Relaxed structures: P4/mbm V3B2(100) on P63/mmc ScTe(10-11)

7 cells of V3B2(100) on 2 of ScTe(10-11), with [012] along [1-210]; the film is strained by +1.6% and −3.9% in the plane and +0.7% along its normal. The learned potential PET-MAD placed the film on the substrate, for up to three pairs of terminations. DFT then relaxed up to 6 Å on each side of the interface, with the rest of the substrate held and the rest of the film rigid, and the same atoms of each slab alone.

The interface (56 B, 32 Sc, 32 Te and 84 V atoms), relaxed in r2SCAN+rVV10:
204
Lattice="-8.2443 0 0 -2.0611 -14.175 0 0 0 38.4" pbc="T T F"
Te -8.242 -10.386 6.749
Te -4.119 -10.386 6.749
Te -6.185 -6.497 7.031
Te -2.063 -6.497 7.031
Sc -8.249 -4.629 8.026
Sc -4.127 -4.629 8.026
Te -6.185 -2.564 8.246
Te -2.063 -2.564 8.246
Sc -6.182 -11.386 8.424
Sc -2.06 -11.386 8.424
Sc -8.247 -8.033 8.478
Sc -4.125 -8.033 8.478
Sc -8.247 -0.9 9.433
Sc -4.125 -0.9 9.433
Te -8.245 -13.003 9.88
Te -4.123 -13.003 9.88
Te -6.184 -9.271 10.232
Te -2.062 -9.271 10.232
Te -8.246 -5.765 10.565
Te -4.124 -5.765 10.565
Sc -6.183 -3.673 11.042
Sc -2.061 -3.673 11.042
Sc -8.244 -10.661 11.794
Sc -4.122 -10.661 11.794
Te -8.246 -1.857 12.011
Te -4.123 -1.857 12.011
Sc -6.183 -7.152 12.114
Sc -2.061 -7.152 12.114
Sc -8.244 -14.09 12.69
Sc -4.122 -14.09 12.69
Te -6.183 -12.055 13.39
Te -2.061 -12.055 13.39
Te -8.244 -8.436 13.678
Te -4.122 -8.436 13.678
Te -6.183 -4.817 13.966
Te -2.061 -4.817 13.966
Sc -8.244 -2.782 14.665
Sc -4.122 -2.782 14.665
Sc -6.096 -9.735 15.18
Sc -2.135 -9.731 15.236
Sc -8.273 -6.207 15.523
Te -6.191 -0.988 15.452
Sc -4.152 -6.223 15.606
Te -2.016 -0.999 15.567
Sc -6.195 -13.256 16.068
Sc -2 -13.204 16.104
Te -8.195 -11.164 16.483
Te -4.145 -11.242 16.834
Te -6.305 -7.551 17.1
Te -2.011 -7.446 17.211
Te -4.208 -3.905 17.363
Sc -2 -2.158 18.456
Sc -4.157 -8.773 18.57
Te -8.401 -4.453 18.701
Te -4.217 -0.362 18.784
Te -8.049 -0.026 18.936
Sc -7.979 -12.26 18.999
Sc -5.596 -5.623 19.285
Te -1.769 -10.273 19.526
Sc -8.101 -8.103 19.812
Sc -4.264 -12.669 19.945
Sc -6.377 -2.5 19.92
Te -6.139 -10.302 20.021
Sc -2.585 -5.961 20.253
B -3.886 -4.001 20.848
V -7.766 -14.144 21.082
V -5.539 -7.847 21.097
V -1.531 -3.611 21.091
V -3.614 -1.785 21.085
V -9.832 -12.3 21.179
V -3.717 -9.982 21.224
V -7.853 -5.717 21.156
B -7.333 -9.423 21.841
B -1.165 -7.351 21.765
B -5.145 -3.386 21.79
B -3.228 -13.556 21.922
B -5.166 -11.619 21.927
B -7.27 -1.409 21.86
V -7.473 -11.745 22.181
V -9.515 -9.662 22.172
V -5.395 -5.557 22.154
V -1.305 -1.567 22.23
V -5.398 -13.741 22.329
V -3.375 -7.754 22.26
V -7.458 -3.561 22.313
V -7.459 -7.601 22.919
V -9.538 -13.744 23.024
V -3.321 -11.704 23.006
V -5.396 -9.664 23.004
V -1.233 -5.564 22.977
V -3.318 -3.584 22.996
V -5.384 -1.557 22.981
B -9.365 -11.547 23.339
B -7.326 -13.574 23.375
B -3.157 -9.547 23.382
B -5.254 -7.459 23.351
B -7.294 -5.459 23.376
B -1.141 -3.42 23.38
B -3.188 -1.439 23.387
V -5.727 -11.998 24.037
V -7.772 -9.975 23.978
V -1.582 -7.944 23.983
V -3.634 -5.924 23.97
V -5.697 -3.887 24.002
V -7.779 -1.869 24.035
V -3.659 -14.034 24.063
B -6.173 -8.369 24.629
B -8.218 -6.362 24.633
B -2.04 -4.345 24.644
B -2.036 -12.441 24.665
B -4.097 -10.418 24.66
B -4.101 -2.322 24.652
B -6.154 -0.296 24.664
V -8.07 -12.285 25.046
V -1.872 -10.264 25.044
V -3.941 -8.232 25.031
V -5.994 -6.198 25.034
V -8.065 -4.182 25.054
V -1.888 -2.167 25.062
V -3.947 -0.135 25.065
V -6.003 -10.248 25.838
V -8.063 -8.228 25.828
V -1.876 -6.204 25.833
V -3.938 -4.187 25.841
V -5.996 -2.157 25.844
V -3.941 -12.279 25.853
V -8.062 -0.134 25.854
B -6.168 -12.443 26.248
B -8.22 -10.414 26.231
B -2.041 -8.392 26.231
B -4.098 -6.368 26.23
B -6.159 -4.344 26.24
B -8.223 -2.319 26.249
B -2.043 -0.294 26.258
V -7.768 -14.016 26.887
V -9.829 -11.991 26.887
V -3.646 -9.966 26.887
V -5.707 -7.941 26.887
V -7.768 -5.916 26.887
V -1.584 -3.891 26.887
V -3.646 -1.866 26.887
B -3.191 -13.57 27.51
B -5.252 -11.545 27.51
B -7.313 -9.52 27.51
B -1.129 -7.495 27.51
B -3.191 -5.47 27.51
B -5.252 -3.445 27.51
B -7.313 -1.419 27.51
V -5.415 -13.736 27.914
V -7.476 -11.711 27.914
V -9.537 -9.686 27.914
V -3.354 -7.661 27.914
V -5.415 -5.636 27.914
V -7.476 -3.611 27.914
V -1.293 -1.586 27.914
V -9.522 -13.717 28.696
V -3.339 -11.692 28.696
V -5.4 -9.667 28.696
V -7.461 -7.642 28.696
V -1.278 -5.617 28.696
V -3.339 -3.592 28.696
V -5.4 -1.567 28.696
B -7.311 -13.566 29.155
B -9.373 -11.541 29.155
B -3.189 -9.517 29.155
B -5.25 -7.492 29.155
B -7.311 -5.466 29.155
B -1.128 -3.442 29.155
B -3.189 -1.417 29.155
V -3.649 -14.019 29.704
V -5.71 -11.994 29.704
V -7.771 -9.969 29.704
V -1.588 -7.944 29.704
V -3.649 -5.919 29.704
V -5.71 -3.894 29.704
V -7.771 -1.869 29.704
B -2.079 -12.471 30.379
B -4.14 -10.446 30.379
B -6.201 -8.421 30.379
B -8.262 -6.396 30.379
B -2.079 -4.371 30.379
B -4.14 -2.346 30.379
B -6.201 -0.321 30.379
V -8.09 -12.309 30.826
V -1.907 -10.284 30.826
V -3.968 -8.259 30.826
V -6.029 -6.234 30.826
V -8.09 -4.209 30.826
V -1.907 -2.184 30.826
V -3.968 -0.159 30.826
V -4.022 -12.347 31.506
V -6.083 -10.322 31.506
V -8.144 -8.297 31.506
V -1.961 -6.272 31.506
V -4.022 -4.247 31.506
V -6.083 -2.222 31.506
V -8.144 -0.197 31.506
B -6.133 -12.406 31.762
B -8.194 -10.381 31.762
B -2.011 -8.356 31.762
B -4.072 -6.331 31.762
B -6.133 -4.306 31.762
B -8.194 -2.281 31.762
B -2.011 -0.256 31.762

The strained slab of P4/mbm V3B2(100) alone (56 B and 84 V atoms), relaxed in r2SCAN+rVV10:
140
Lattice="-8.2443 0 0 -2.0611 -14.175 0 0 0 24" pbc="T T F"
V -7.849 -14.132 6.72
V -9.91 -12.107 6.72
V -3.726 -10.082 6.72
V -5.788 -8.056 6.72
V -7.849 -6.032 6.72
V -1.665 -4.006 6.72
V -3.726 -1.982 6.72
B -3.211 -13.582 7.379
B -5.272 -11.557 7.379
B -7.333 -9.532 7.379
B -1.149 -7.507 7.379
B -3.211 -5.482 7.379
B -5.272 -3.457 7.38
B -7.333 -1.432 7.38
V -5.421 -13.733 7.685
V -7.482 -11.708 7.685
V -9.543 -9.683 7.685
V -3.36 -7.658 7.685
V -5.421 -5.633 7.685
V -7.482 -3.608 7.685
V -1.299 -1.583 7.685
V -9.531 -13.725 8.468
V -3.347 -11.7 8.468
V -5.409 -9.675 8.468
V -7.47 -7.65 8.468
V -1.286 -5.625 8.468
V -3.348 -3.6 8.468
V -5.409 -1.575 8.468
B -7.324 -13.576 8.861
B -9.385 -11.551 8.861
B -3.202 -9.526 8.861
B -5.263 -7.501 8.861
B -7.324 -5.476 8.861
B -1.141 -3.451 8.861
B -3.202 -1.426 8.861
V -3.682 -14.05 9.526
V -5.743 -12.025 9.526
V -7.804 -10.001 9.526
V -1.621 -7.976 9.526
V -3.682 -5.951 9.526
V -5.743 -3.925 9.526
V -7.804 -1.901 9.526
B -2.064 -12.461 10.158
B -4.125 -10.436 10.158
B -6.186 -8.411 10.158
B -8.247 -6.386 10.158
B -2.064 -4.361 10.158
B -4.125 -2.336 10.158
B -6.186 -0.311 10.158
V -8.09 -12.305 10.545
V -1.906 -10.28 10.545
V -3.967 -8.254 10.545
V -6.029 -6.229 10.545
V -8.09 -4.204 10.545
V -1.906 -2.179 10.545
V -3.967 -0.154 10.545
V -3.964 -12.299 11.344
V -6.025 -10.274 11.344
V -8.087 -8.249 11.344
V -1.903 -6.224 11.344
V -3.964 -4.199 11.344
V -6.025 -2.174 11.344
V -8.087 -0.149 11.344
B -6.187 -12.463 11.746
B -8.248 -10.438 11.746
B -2.065 -8.413 11.746
B -4.126 -6.388 11.746
B -6.187 -4.363 11.746
B -8.248 -2.338 11.746
B -2.065 -0.313 11.746
V -7.789 -14.033 12.391
V -9.851 -12.008 12.391
V -3.667 -9.983 12.391
V -5.728 -7.958 12.391
V -7.79 -5.933 12.391
V -1.606 -3.908 12.391
V -3.667 -1.883 12.391
B -3.212 -13.586 13.015
B -5.274 -11.561 13.015
B -7.335 -9.536 13.015
B -1.151 -7.511 13.015
B -3.212 -5.486 13.015
B -5.274 -3.461 13.015
B -7.335 -1.436 13.015
V -5.437 -13.752 13.419
V -7.498 -11.727 13.419
V -9.559 -9.702 13.419
V -3.376 -7.677 13.419
V -5.437 -5.652 13.419
V -7.498 -3.627 13.419
V -1.315 -1.602 13.419
V -9.544 -13.734 14.201
V -3.361 -11.709 14.201
V -5.422 -9.684 14.201
V -7.483 -7.659 14.201
V -1.3 -5.634 14.201
V -3.361 -3.609 14.201
V -5.422 -1.584 14.201
B -7.333 -13.583 14.659
B -9.395 -11.558 14.659
B -3.211 -9.533 14.659
B -5.272 -7.508 14.659
B -7.333 -5.483 14.659
B -1.15 -3.458 14.659
B -3.211 -1.433 14.659
V -3.671 -14.036 15.208
V -5.732 -12.011 15.208
V -7.793 -9.986 15.208
V -1.61 -7.96 15.208
V -3.671 -5.936 15.208
V -5.732 -3.91 15.208
V -7.793 -1.886 15.208
B -2.1 -12.488 15.884
B -4.162 -10.463 15.884
B -6.223 -8.438 15.884
B -8.284 -6.413 15.884
B -2.1 -4.388 15.884
B -4.162 -2.363 15.884
B -6.223 -0.338 15.884
V -8.112 -12.326 16.33
V -1.928 -10.301 16.33
V -3.989 -8.276 16.33
V -6.051 -6.251 16.33
V -8.112 -4.226 16.33
V -1.928 -2.201 16.33
V -3.989 -0.176 16.33
V -4.044 -12.363 17.011
V -6.105 -10.338 17.011
V -8.166 -8.313 17.011
V -1.983 -6.288 17.011
V -4.044 -4.263 17.011
V -6.105 -2.238 17.011
V -8.166 -0.213 17.011
B -6.155 -12.423 17.266
B -8.216 -10.398 17.266
B -2.033 -8.373 17.266
B -4.094 -6.348 17.266
B -6.155 -4.323 17.266
B -8.216 -2.298 17.266
B -2.033 -0.273 17.266

The interface (56 B, 32 Sc, 32 Te and 84 V atoms), relaxed in r2SCAN+rVV10:
204
Lattice="-8.2443 0 0 -2.0611 -14.175 0 0 0 38.4" pbc="T T F"
Te -8.242 -10.386 6.774
Te -4.119 -10.386 6.774
Te -6.185 -6.497 7.056
Te -2.063 -6.497 7.056
Sc -8.249 -4.629 8.051
Sc -4.127 -4.629 8.051
Te -6.185 -2.564 8.271
Te -2.063 -2.564 8.271
Sc -6.182 -11.386 8.449
Sc -2.06 -11.386 8.449
Sc -8.247 -8.033 8.504
Sc -4.125 -8.033 8.504
Sc -8.247 -0.9 9.458
Sc -4.125 -0.9 9.458
Te -8.245 -13.003 9.905
Te -4.123 -13.003 9.905
Te -6.184 -9.271 10.257
Te -2.062 -9.271 10.257
Te -8.246 -5.765 10.591
Te -4.124 -5.765 10.591
Sc -6.183 -3.673 11.067
Sc -2.061 -3.673 11.067
Sc -8.244 -10.661 11.819
Sc -4.122 -10.661 11.819
Te -8.246 -1.857 12.037
Te -4.123 -1.857 12.037
Sc -6.183 -7.152 12.139
Sc -2.061 -7.152 12.139
Sc -8.244 -14.09 12.715
Sc -4.122 -14.09 12.715
Te -6.183 -12.055 13.415
Te -2.061 -12.055 13.415
Te -8.244 -8.436 13.703
Te -4.122 -8.436 13.703
Te -6.183 -4.817 13.991
Te -2.061 -4.817 13.991
Sc -8.244 -2.782 14.691
Sc -4.122 -2.782 14.691
Sc -2.06 -9.753 15.127
Sc -6.185 -9.725 15.171
Te -6.185 -0.942 15.435
Te -2.063 -0.974 15.527
Sc -8.251 -6.215 15.574
Sc -4.111 -6.138 15.594
Sc -6.208 -13.232 16.14
Sc -2.055 -13.23 16.148
Te -8.261 -11.193 16.621
Te -4.118 -11.217 16.573
Te -2.136 -7.62 17.109
Te -6.133 -7.472 17.131
Te -8.178 -3.845 17.428
Te -4.084 -3.986 17.646
Sc -6.135 -1.891 18.167
Sc -8.212 -8.292 19.003
Sc -1.655 -5.512 18.989
Sc -4.2 -12.373 19.127
Te -4.118 -0.216 19.1
Te -8.235 -0.131 19.153
Sc -8.18 -12.209 19.306
Sc -1.898 -2.373 19.262
Te -6.145 -10.298 19.488
Te -2.118 -10.266 19.597
Sc -4.473 -6.852 19.976
Sc -6.662 -4.613 19.963
V -4.37 -2.375 21.232
V -6.261 -0.347 21.191
V -2.224 -12.49 21.292
V -4.256 -10.458 21.333
V -8.397 -6.489 21.25
V -2.313 -4.404 21.311
V -6.37 -8.479 21.353
B -6.187 -6.315 21.604
B -8.371 -4.29 21.556
B -2.206 -2.243 21.614
B -8.304 -12.396 21.665
B -4.151 -8.332 21.706
B -2.113 -10.346 21.803
B -4.19 -0.262 21.767
V -0.539 -0.715 22.017
V -6.709 -10.865 22.099
V -8.716 -8.76 22.147
V -2.547 -6.782 22.074
V -4.636 -4.731 22.112
V -6.714 -2.671 22.073
V -4.575 -12.8 22.183
B -9.213 -13.314 22.837
B -0.964 -5.187 22.832
B -3.025 -11.267 22.919
B -5.078 -9.226 22.906
B -7.128 -7.182 22.874
B -3.06 -3.135 22.856
B -5.123 -1.158 22.892
V -6.97 -13.112 23.247
V -6.974 -4.986 23.178
V -0.8 -2.963 23.193
V -2.859 -0.953 23.233
V -9.015 -11.092 23.272
V -2.853 -9.052 23.309
V -4.909 -7.024 23.256
V -2.861 -13.128 24.033
V -6.979 -9.063 24.047
V -9.041 -7.04 24.024
V -2.863 -5.011 24.023
V -4.937 -2.993 24.035
V -7.001 -0.981 24.02
V -4.914 -11.098 24.052
B -5.076 -13.277 24.43
B -7.119 -11.242 24.415
B -9.186 -9.219 24.433
B -3.007 -7.176 24.416
B -5.082 -5.161 24.404
B -7.148 -3.148 24.395
B -0.956 -1.12 24.389
V -8.749 -12.84 25.071
V -2.561 -10.811 25.092
V -4.626 -8.775 25.088
V -6.691 -6.744 25.069
V -8.752 -4.725 25.05
V -2.569 -2.709 25.065
V -4.632 -0.688 25.08
B -4.165 -12.384 25.704
B -6.23 -10.355 25.703
B -8.287 -8.322 25.703
B -2.104 -6.296 25.693
B -4.174 -4.276 25.693
B -6.242 -2.255 25.687
B -0.051 -0.239 25.689
V -6.389 -12.544 26.085
V -8.448 -10.517 26.085
V -2.265 -8.485 26.09
V -4.333 -6.461 26.08
V -6.403 -4.44 26.071
V -8.464 -2.424 26.064
V -2.271 -0.398 26.079
V -2.271 -12.541 26.912
V -4.332 -10.516 26.912
V -6.393 -8.491 26.912
V -8.454 -6.466 26.912
V -2.271 -4.441 26.912
V -4.332 -2.416 26.912
V -6.393 -0.391 26.912
B -8.296 -12.381 27.304
B -2.112 -10.356 27.304
B -4.173 -8.331 27.304
B -6.234 -6.306 27.304
B -8.296 -4.281 27.304
B -2.112 -2.256 27.304
B -4.173 -0.231 27.304
V -4.631 -12.832 27.918
V -6.692 -10.807 27.918
V -8.753 -8.782 27.918
V -2.57 -6.757 27.918
V -4.631 -4.732 27.918
V -6.692 -2.707 27.918
V -0.509 -0.682 27.918
B -9.203 -13.274 28.581
B -3.02 -11.249 28.581
B -5.081 -9.224 28.581
B -7.142 -7.199 28.581
B -0.959 -5.174 28.581
B -3.02 -3.149 28.581
B -5.081 -1.124 28.581
V -6.995 -13.13 28.96
V -9.056 -11.105 28.96
V -2.873 -9.08 28.96
V -4.934 -7.055 28.96
V -6.995 -5.03 28.96
V -0.812 -3.005 28.96
V -2.873 -0.98 28.96
V -2.866 -13.117 29.746
V -4.928 -11.092 29.746
V -6.989 -9.067 29.746
V -9.05 -7.042 29.746
V -2.866 -5.017 29.746
V -4.927 -2.992 29.746
V -6.989 -0.967 29.746
B -5.116 -13.311 30.122
B -7.177 -11.286 30.122
B -9.238 -9.261 30.122
B -3.054 -7.236 30.122
B -5.116 -5.211 30.122
B -7.177 -3.186 30.122
B -0.993 -1.161 30.122
V -8.747 -12.85 30.91
V -2.564 -10.825 30.91
V -4.625 -8.8 30.91
V -6.686 -6.775 30.91
V -8.747 -4.75 30.91
V -2.564 -2.725 30.91
V -4.625 -0.7 30.91
B -4.221 -12.411 31.304
B -6.283 -10.386 31.304
B -8.344 -8.361 31.304
B -2.16 -6.336 31.304
B -4.221 -4.311 31.304
B -6.283 -2.286 31.304
B -0.099 -0.261 31.304
V -6.295 -12.454 31.701
V -8.356 -10.429 31.701
V -2.173 -8.404 31.701
V -4.234 -6.379 31.701
V -6.295 -4.354 31.701
V -8.356 -2.329 31.701
V -2.173 -0.304 31.701

The strained slab of P4/mbm V3B2(100) alone (56 B and 84 V atoms), relaxed in r2SCAN+rVV10:
140
Lattice="-8.2443 0 0 -2.0611 -14.175 0 0 0 24" pbc="T T F"
V -2.197 -12.47 6.787
V -4.258 -10.446 6.787
V -6.32 -8.421 6.787
V -8.38 -6.396 6.787
V -2.197 -4.37 6.787
V -4.258 -2.345 6.787
V -6.32 -0.321 6.787
B -8.352 -12.421 7.172
B -2.169 -10.396 7.172
B -4.23 -8.371 7.172
B -6.291 -6.346 7.172
B -8.352 -4.321 7.172
B -2.169 -2.296 7.172
B -4.23 -0.271 7.172
V -4.611 -12.817 7.59
V -6.672 -10.792 7.59
V -8.733 -8.767 7.59
V -2.55 -6.742 7.59
V -4.611 -4.717 7.59
V -6.672 -2.692 7.59
V -0.489 -0.667 7.59
B -9.236 -13.299 8.381
B -3.053 -11.274 8.381
B -5.114 -9.249 8.381
B -7.175 -7.224 8.381
B -0.992 -5.199 8.381
B -3.053 -3.174 8.381
B -5.114 -1.149 8.381
V -6.967 -13.088 8.718
V -9.028 -11.063 8.718
V -2.845 -9.038 8.718
V -4.906 -7.013 8.718
V -6.967 -4.988 8.718
V -0.784 -2.963 8.718
V -2.845 -0.938 8.718
V -2.864 -13.115 9.529
V -4.925 -11.09 9.529
V -6.986 -9.065 9.529
V -9.047 -7.04 9.529
V -2.864 -5.015 9.529
V -4.925 -2.99 9.529
V -6.986 -0.965 9.529
B -5.07 -13.26 9.906
B -7.131 -11.235 9.906
B -9.192 -9.21 9.906
B -3.009 -7.185 9.906
B -5.07 -5.16 9.906
B -7.131 -3.135 9.906
B -0.948 -1.11 9.906
V -8.742 -12.816 10.564
V -2.559 -10.791 10.564
V -4.62 -8.766 10.564
V -6.681 -6.741 10.564
V -8.742 -4.716 10.564
V -2.559 -2.691 10.564
V -4.62 -0.666 10.564
B -4.165 -12.37 11.191
B -6.226 -10.345 11.191
B -8.287 -8.32 11.191
B -2.104 -6.295 11.191
B -4.165 -4.27 11.191
B -6.226 -2.245 11.191
B -0.043 -0.22 11.191
V -6.389 -12.535 11.575
V -8.45 -10.51 11.575
V -2.267 -8.485 11.575
V -4.328 -6.46 11.575
V -6.389 -4.435 11.575
V -8.45 -2.41 11.575
V -2.267 -0.385 11.575
V -2.264 -12.532 12.408
V -4.325 -10.507 12.408
V -6.386 -8.482 12.408
V -8.447 -6.457 12.408
V -2.264 -4.432 12.408
V -4.325 -2.406 12.408
V -6.386 -0.382 12.408
B -8.289 -12.372 12.8
B -2.106 -10.347 12.8
B -4.167 -8.322 12.8
B -6.228 -6.297 12.8
B -8.289 -4.272 12.8
B -2.106 -2.247 12.8
B -4.167 -0.222 12.8
V -4.625 -12.822 13.414
V -6.686 -10.797 13.414
V -8.747 -8.772 13.414
V -2.563 -6.747 13.414
V -4.625 -4.722 13.414
V -6.686 -2.697 13.414
V -0.502 -0.672 13.414
B -9.196 -13.265 14.077
B -3.013 -11.24 14.077
B -5.074 -9.215 14.077
B -7.135 -7.19 14.077
B -0.952 -5.165 14.077
B -3.013 -3.14 14.077
B -5.074 -1.115 14.077
V -6.989 -13.121 14.456
V -9.05 -11.096 14.456
V -2.866 -9.071 14.456
V -4.928 -7.046 14.456
V -6.989 -5.021 14.456
V -0.805 -2.996 14.456
V -2.866 -0.971 14.456
V -2.86 -13.108 15.241
V -4.921 -11.083 15.241
V -6.982 -9.058 15.241
V -9.043 -7.033 15.241
V -2.86 -5.008 15.241
V -4.921 -2.983 15.241
V -6.982 -0.958 15.241
B -5.109 -13.302 15.618
B -7.17 -11.277 15.618
B -9.231 -9.252 15.618
B -3.048 -7.227 15.618
B -5.109 -5.202 15.618
B -7.17 -3.177 15.618
B -0.987 -1.152 15.618
V -8.74 -12.841 16.406
V -2.557 -10.816 16.406
V -4.618 -8.791 16.406
V -6.679 -6.766 16.406
V -8.74 -4.741 16.406
V -2.557 -2.716 16.406
V -4.618 -0.691 16.406
B -4.215 -12.402 16.799
B -6.276 -10.377 16.799
B -8.337 -8.352 16.799
B -2.154 -6.327 16.799
B -4.215 -4.302 16.799
B -6.276 -2.277 16.799
B -0.093 -0.252 16.799
V -6.288 -12.445 17.197
V -8.349 -10.42 17.197
V -2.166 -8.395 17.197
V -4.227 -6.37 17.197
V -6.288 -4.345 17.197
V -8.349 -2.32 17.197
V -2.166 -0.295 17.197

The interface (56 B, 32 Sc, 32 Te and 84 V atoms), relaxed in r2SCAN+rVV10:
204
Lattice="-8.2443 0 0 -2.0611 -14.175 0 0 0 38.4" pbc="T T F"
Te -8.242 -10.386 6.746
Te -4.119 -10.386 6.746
Te -6.185 -6.497 7.028
Te -2.063 -6.497 7.028
Sc -8.249 -4.629 8.023
Sc -4.127 -4.629 8.023
Te -6.185 -2.564 8.243
Te -2.063 -2.564 8.243
Sc -6.182 -11.386 8.421
Sc -2.06 -11.386 8.421
Sc -8.247 -8.033 8.475
Sc -4.125 -8.033 8.475
Sc -8.247 -0.9 9.43
Sc -4.125 -0.9 9.43
Te -8.245 -13.003 9.877
Te -4.123 -13.003 9.877
Te -6.184 -9.271 10.229
Te -2.062 -9.271 10.229
Te -8.246 -5.765 10.562
Te -4.124 -5.765 10.562
Sc -6.183 -3.673 11.039
Sc -2.061 -3.673 11.039
Sc -8.244 -10.661 11.791
Sc -4.122 -10.661 11.791
Te -8.246 -1.857 12.009
Te -4.123 -1.857 12.009
Sc -6.183 -7.152 12.111
Sc -2.061 -7.152 12.111
Sc -8.244 -14.09 12.687
Sc -4.122 -14.09 12.687
Te -6.183 -12.055 13.387
Te -2.061 -12.055 13.387
Te -8.244 -8.436 13.675
Te -4.122 -8.436 13.675
Te -6.183 -4.817 13.963
Te -2.061 -4.817 13.963
Sc -8.244 -2.782 14.663
Sc -4.122 -2.782 14.663
Sc -6.135 -9.749 15.153
Sc -2.079 -9.716 15.173
Sc -8.253 -6.178 15.542
Te -6.172 -0.976 15.491
Te -2.046 -0.989 15.516
Sc -4.237 -6.173 15.611
Sc -6.147 -13.208 15.986
Sc -2.047 -13.234 16.109
Te -8.193 -11.259 16.468
Te -4.07 -11.207 16.746
Te -2.114 -7.38 17.077
Te -6.314 -7.618 17.152
Te -8.364 -3.921 17.391
Te -4.216 -3.928 17.603
Sc -2.101 -2.114 18.539
Te -5.909 -14.044 18.838
Sc -4.16 -8.342 19.004
Sc -8.273 -12.437 19.066
Sc -6.524 -5.344 19.05
Te -8.099 -0.421 19.135
Te -1.625 -10.026 19.165
Sc -1.9 -5.333 19.53
Sc -3.63 -12.212 19.672
Te -5.99 -10.442 19.812
Sc -7.792 -8.17 19.823
Sc -5.613 -2.213 19.786
B -2.056 -2.75 20.91
B -6.136 -6.72 20.978
B -8.22 -4.66 21.012
B -2.187 -10.811 21.18
B -4.195 -0.719 21.183
B -8.254 -12.75 21.276
B -4.106 -8.598 21.263
V -8.113 -2.506 21.313
V -1.896 -0.57 21.307
V -6.116 -12.684 21.373
V -8.172 -10.632 21.439
V -2.029 -8.537 21.411
V -3.991 -6.497 21.415
V -6.05 -4.548 21.504
V -1.949 -12.692 22.136
V -4.099 -10.598 22.129
V -6.082 -8.618 22.137
V -8.159 -6.526 22.057
V -3.987 -2.594 22.108
V -1.951 -4.512 22.185
V -6.09 -0.469 22.156
B -4.176 -12.824 22.469
B -8.315 -8.709 22.476
B -6.227 -2.646 22.492
B -6.269 -10.794 22.632
B -2.112 -6.694 22.566
B -4.149 -4.708 22.628
B -8.292 -0.671 22.555
V -1.634 -2.219 23.124
V -1.652 -10.299 23.194
V -5.749 -6.275 23.179
V -7.806 -4.221 23.179
V -3.678 -0.18 23.189
V -7.813 -12.323 23.266
V -3.69 -8.266 23.269
B -9.448 -13.93 23.813
B -3.265 -11.899 23.761
B -5.326 -9.86 23.819
B -7.378 -7.82 23.754
B -1.178 -5.808 23.792
B -3.246 -3.792 23.828
B -5.299 -1.772 23.77
V -3.41 -14.081 24.194
V -5.463 -12.054 24.225
V -7.536 -10.003 24.226
V -1.334 -7.981 24.222
V -5.465 -3.937 24.232
V -7.524 -1.922 24.211
V -3.396 -5.961 24.262
V -7.54 -14.089 25.011
V -9.614 -12.059 25.009
V -3.423 -10.035 25.009
V -5.481 -7.997 25.011
V -7.532 -5.974 25
V -1.344 -3.954 25
V -3.41 -1.931 24.998
B -5.309 -13.918 25.412
B -7.372 -11.886 25.433
B -9.44 -9.863 25.413
B -3.245 -7.839 25.436
B -5.318 -5.809 25.415
B -7.372 -3.785 25.414
B -1.19 -1.768 25.398
V -3.703 -12.337 26.036
V -5.768 -10.308 26.047
V -7.828 -8.277 26.037
V -1.636 -6.253 26.045
V -5.762 -2.207 26.038
V -7.831 -0.188 26.042
V -3.701 -4.23 26.052
B -8.283 -12.785 26.689
B -2.1 -10.76 26.689
B -4.161 -8.735 26.689
B -6.222 -6.71 26.689
B -8.283 -4.685 26.689
B -2.1 -2.66 26.689
B -4.161 -0.635 26.689
V -6.064 -12.626 27.077
V -8.126 -10.601 27.077
V -1.942 -8.576 27.077
V -4.003 -6.551 27.077
V -6.064 -4.526 27.077
V -8.126 -2.501 27.077
V -1.942 -0.476 27.077
V -1.942 -12.628 27.882
V -4.003 -10.603 27.882
V -6.064 -8.578 27.882
V -8.125 -6.553 27.882
V -1.942 -4.528 27.882
V -4.003 -2.503 27.882
V -6.064 -0.478 27.882
B -4.157 -12.784 28.281
B -6.218 -10.759 28.281
B -8.279 -8.734 28.281
B -2.096 -6.709 28.281
B -4.157 -4.684 28.281
B -6.218 -2.659 28.281
B -8.279 -0.634 28.281
V -7.834 -12.345 28.905
V -1.651 -10.32 28.905
V -3.712 -8.295 28.905
V -5.773 -6.27 28.905
V -7.834 -4.245 28.905
V -1.651 -2.22 28.905
V -3.712 -0.195 28.905
B -9.411 -13.891 29.582
B -3.227 -11.866 29.582
B -5.288 -9.841 29.582
B -7.349 -7.816 29.582
B -1.166 -5.791 29.582
B -3.227 -3.766 29.582
B -5.288 -1.741 29.582
V -3.374 -14.047 29.955
V -5.435 -12.022 29.955
V -7.496 -9.997 29.955
V -1.313 -7.972 29.955
V -3.374 -5.947 29.955
V -5.435 -3.922 29.955
V -7.496 -1.897 29.955
V -7.511 -14.049 30.741
V -9.572 -12.024 30.741
V -3.389 -9.999 30.741
V -5.45 -7.974 30.741
V -7.511 -5.949 30.741
V -1.328 -3.924 30.741
V -3.389 -1.899 30.741
B -5.327 -13.924 31.023
B -7.388 -11.899 31.023
B -9.449 -9.874 31.023
B -3.266 -7.849 31.023
B -5.327 -5.824 31.023
B -7.388 -3.799 31.023
B -1.204 -1.774 31.023
V -3.821 -12.489 31.712
V -5.882 -10.464 31.712
V -7.943 -8.439 31.712
V -1.76 -6.414 31.712
V -3.821 -4.389 31.712
V -5.882 -2.364 31.712
V -7.943 -0.339 31.712
